Relaxed surfaces of SrSnO3 (Pnma)

Miller indices refer to the conventional cell with roughly a = 5.7 Å, b = 8.1 Å, c = 5.7 Å. A slab's termination, or an adsorbate's site, needn't be the most stable one. Unless it was free, the lattice is the bulk crystal's, which may come from another functional.

A (010) slab (24 O, 8 Sn and 8 Sr atoms), relaxed in r2SCAN with the first 14 atoms held:
40
Lattice="5.7189 0 0 0 5.7295 0 0 0 29.8426" pbc="T T F"
O 4.098 1.243 13.484
O 4.48 4.108 13.484
Sn 0 0 13.768
Sn 2.859 2.865 13.768
O 1.239 1.622 14.052
O 1.621 4.486 14.052
Sr 2.829 0.156 15.79
O 3.241 2.786 15.79
Sr 0.031 3.02 15.79
O 5.337 5.651 15.79
O 1.239 1.622 17.529
O 1.621 4.486 17.529
Sn 0 0 17.813
Sn 2.859 2.865 17.813
O 3.161 2.762 7.689
O 5.417 5.627 7.689
Sr 2.953 0.199 7.859
Sr 5.625 3.064 7.859
O 1.173 1.693 9.483
O 1.686 4.558 9.483
Sn 0.011 0.012 9.7
Sn 2.849 2.877 9.7
O 4.046 1.196 9.978
O 4.532 4.061 9.978
O 0.366 0.081 11.741
O 2.493 2.946 11.741
Sr 5.694 2.701 11.762
Sr 2.885 5.566 11.762
O 4.099 1.243 18.114
O 4.479 4.108 18.114
O 0.36 0.056 19.834
O 2.499 2.92 19.834
Sr 5.676 2.731 19.904
Sr 2.903 5.596 19.904
O 4.168 1.309 21.636
O 4.41 4.174 21.636
Sn 2.809 2.843 21.828
Sn 0.05 5.708 21.828
O 1.213 1.628 22.08
O 1.647 4.493 22.08

A (001) slab (24 O, 8 Sn and 8 Sr atoms), relaxed in r2SCAN:
40
Lattice="5.7295 0 0 0 8.0905 0 0 0 26.4559" pbc="T T F"
O 4.6 0.078 7.932
O 4.6 3.968 7.932
O 2.62 6.068 8.538
Sr 0.009 6.068 8.569
Sr 0.039 2.023 8.834
Sn 3.002 4.093 9.032
Sn 3.002 8.043 9.032
O 2.622 2.023 9.123
O 1.197 4.255 10.034
O 1.197 7.88 10.034
O 4.009 4.274 10.764
O 4.009 7.862 10.764
O 5.631 2.023 11.408
Sn 0.035 0.002 11.771
Sr 3.025 2.023 11.827
Sn 0.035 4.043 11.771
Sr 2.7 6.068 11.852
O 0.137 6.068 12.131
O 1.682 0.255 12.977
O 1.682 3.79 12.977
O 4.547 0.255 13.479
O 4.547 3.79 13.479
O 3.001 6.068 14.325
Sr 0.161 2.023 14.629
Sr 5.564 6.068 14.604
Sn 2.9 0.002 14.685
Sn 2.9 4.043 14.685
O 2.767 2.023 15.048
O 1.144 4.274 15.692
O 1.144 7.862 15.692
O 4.062 4.255 16.422
O 4.062 7.88 16.422
O 5.487 2.023 17.333
Sn 0.138 4.093 17.424
Sn 0.138 8.043 17.424
Sr 2.903 2.023 17.622
Sr 2.873 6.068 17.887
O 5.485 6.068 17.918
O 1.735 0.078 18.524
O 1.735 3.968 18.524

A (100) slab (24 O, 8 Sn and 8 Sr atoms), relaxed in r2SCAN:
40
Lattice="5.7189 0 0 0 8.0905 0 0 0 26.4803" pbc="T T F"
O 1.673 4.139 7.897
O 1.673 7.997 7.897
Sr 2.721 2.023 8.6
Sr 2.797 6.068 8.93
O 5.266 6.068 8.872
O 0.146 2.023 9.037
Sn 0.109 4.1 9.048
Sn 0.109 8.036 9.048
O 4.022 0.222 10.001
O 4.022 3.823 10.001
O 1.168 4.295 10.756
O 1.168 7.841 10.756
Sr 0.017 2.023 11.668
O 3.257 6.068 11.737
O 2.574 2.023 11.827
Sn 2.918 4.058 11.773
Sn 2.918 8.077 11.773
Sr 0.054 6.068 12.083
O 4.569 0.237 12.98
O 4.569 3.808 12.98
O 1.709 4.282 13.5
O 1.709 7.854 13.5
Sr 2.914 2.023 14.398
Sn 0.059 0.013 14.708
O 0.398 2.023 14.743
Sn 0.059 4.032 14.708
O 5.433 6.068 14.653
Sr 2.877 6.068 14.813
O 4.027 0.25 15.724
O 4.027 3.796 15.724
O 1.163 4.268 16.48
O 1.163 7.868 16.48
Sn 2.968 0.054 17.432
Sn 2.968 3.991 17.432
O 3.006 6.068 17.443
O 2.406 2.023 17.608
Sr 5.657 2.023 17.55
Sr 5.58 6.068 17.881
O 4.532 0.094 18.584
O 4.532 3.951 18.584

A (121) slab (48 O, 16 Sn and 16 Sr atoms), relaxed in r2SCAN:
80
Lattice="8.0952 0 0 -0.015 11.445 0 0 0 26.5411" pbc="T T F"
O 3.999 1.734 7.918
O 7.987 3.98 7.928
O 4.095 7.474 7.938
O 8.012 9.706 7.923
Sr 2.028 2.947 8.711
O 2.039 5.613 8.822
Sr 2.057 8.609 8.766
Sr 6.054 2.836 8.88
Sr 6.114 8.514 8.899
O 2.056 11.179 9.021
Sn 4.051 0.183 9.089
O 6.115 0.248 9.125
Sn 0.021 5.54 9.087
Sn 4.032 5.911 9.096
Sn 0.007 11.261 9.086
O 6.084 5.813 9.218
O 0.256 1.659 10.029
O 3.989 4.044 10.008
O 0.164 7.399 10
O 4.2 9.775 10.023
O 3.904 1.149 10.841
O 0.096 4.576 10.84
O 3.874 6.874 10.84
O 7.973 10.288 10.835
O 6.09 2.776 11.565
Sr 6.041 0.064 11.826
Sn 0.021 2.814 11.817
Sn 4.067 2.903 11.817
O 6.077 8.328 11.772
Sn 0.007 8.533 11.814
Sn 4.056 8.627 11.813
Sr 6.127 5.728 11.884
O 2.027 8.826 11.889
Sr 1.96 11.431 11.881
Sr 2.061 5.646 11.964
O 2.042 2.941 12.07
O 7.998 1.135 12.974
O 4.211 4.58 12.97
O 0.118 6.856 12.97
O 4.231 10.285 12.991
O 4.167 1.715 13.567
O 7.919 4.01 13.55
O 3.937 7.438 13.571
O 7.939 9.715 13.571
O 2.013 11.354 14.471
Sr 1.994 8.648 14.577
Sn 4.049 0.036 14.725
Sr 6.124 2.786 14.715
Sr 2.095 2.863 14.66
O 2.028 5.469 14.652
Sn -0.001 5.668 14.728
Sn 4.048 5.762 14.728
Sr 6.024 8.567 14.657
Sn -0.012 11.391 14.724
O 6.073 5.966 14.769
O 6.075 0.073 14.976
O 0.166 1.701 15.7
O 4.178 4.006 15.706
O 0.181 7.421 15.701
O 3.959 9.719 15.701
O 3.814 1.191 16.512
O 7.95 4.52 16.518
O 3.892 6.896 16.541
O 0.066 10.25 16.533
O 6.066 8.482 17.323
O 6.051 2.602 17.416
Sn 0.024 8.384 17.445
Sn 0.019 2.667 17.452
Sn 4.048 3.033 17.455
O 1.999 3.116 17.52
Sn 4.034 8.755 17.454
Sr 6.036 5.781 17.642
Sr 6.111 0.013 17.662
O 2.016 8.681 17.719
Sr 1.998 5.685 17.775
Sr 2.027 11.348 17.83
O 0.071 1.116 18.623
O 4.138 4.589 18.618
O 8.055 6.82 18.603
O 4.163 10.314 18.613

A (101) slab (36 O, 12 Sn and 12 Sr atoms), relaxed in r2SCAN with the first 20 atoms held:
60
Lattice="8.0905 0 0 0 8.0952 0 0 0 25.9763" pbc="T T F"
O 2.023 3.811 11.748
O 4.33 2 11.804
O 7.806 2 11.804
O 6.068 7.748 11.858
Sn 0 4.025 12.073
Sn 4.045 4.025 12.073
Sn 0 8.073 12.073
Sn 4.045 8.073 12.073
O 2.023 0.303 12.288
O 0.284 6.05 12.342
O 3.761 6.05 12.342
O 6.068 4.239 12.399
Sr 6.068 2.086 13.965
Sr 6.068 6.177 14.009
O 4.33 0.243 14.098
O 7.806 0.243 14.098
O 0.284 3.753 14.096
O 3.761 3.753 14.096
Sr 2.023 1.909 14.229
Sr 2.023 5.913 14.185
O 6.068 3.728 7.841
O 4.293 6.044 7.842
O 7.843 6.044 7.842
O 2.023 7.881 7.76
Sn 4.067 4.044 8.067
Sn 8.068 4.044 8.067
Sn 0.039 8.042 8.056
Sn 4.007 8.042 8.056
O 6.068 0.122 8.242
O 0.15 1.995 8.249
O 3.895 1.995 8.249
O 2.023 4.154 8.241
Sr 6.068 2.074 9.907
Sr 6.068 6.123 9.868
Sr 2.023 1.912 10.054
O 4.308 4.281 10.056
O 7.828 4.281 10.056
Sr 2.023 5.96 10.1
O 0.266 7.834 10.051
O 3.779 7.834 10.051
O 2.023 7.802 15.839
O 6.068 3.675 15.881
O 4.373 6.049 15.885
O 7.763 6.049 15.885
Sn 0.006 4.024 16.137
Sn 4.039 4.024 16.137
Sn 4.061 8.071 16.145
Sn 8.075 8.071 16.145
O 0.328 1.998 16.339
O 3.718 1.998 16.339
O 2.023 4.393 16.294
O 6.068 0.255 16.462
Sr 6.068 2.265 17.945
Sr 6.068 6.056 17.911
Sr 2.023 6.101 18.037
Sr 2.023 1.733 18.069
O 4.319 4.17 18.147
O 7.817 4.17 18.147
O 0.286 7.892 18.162
O 3.76 7.892 18.162
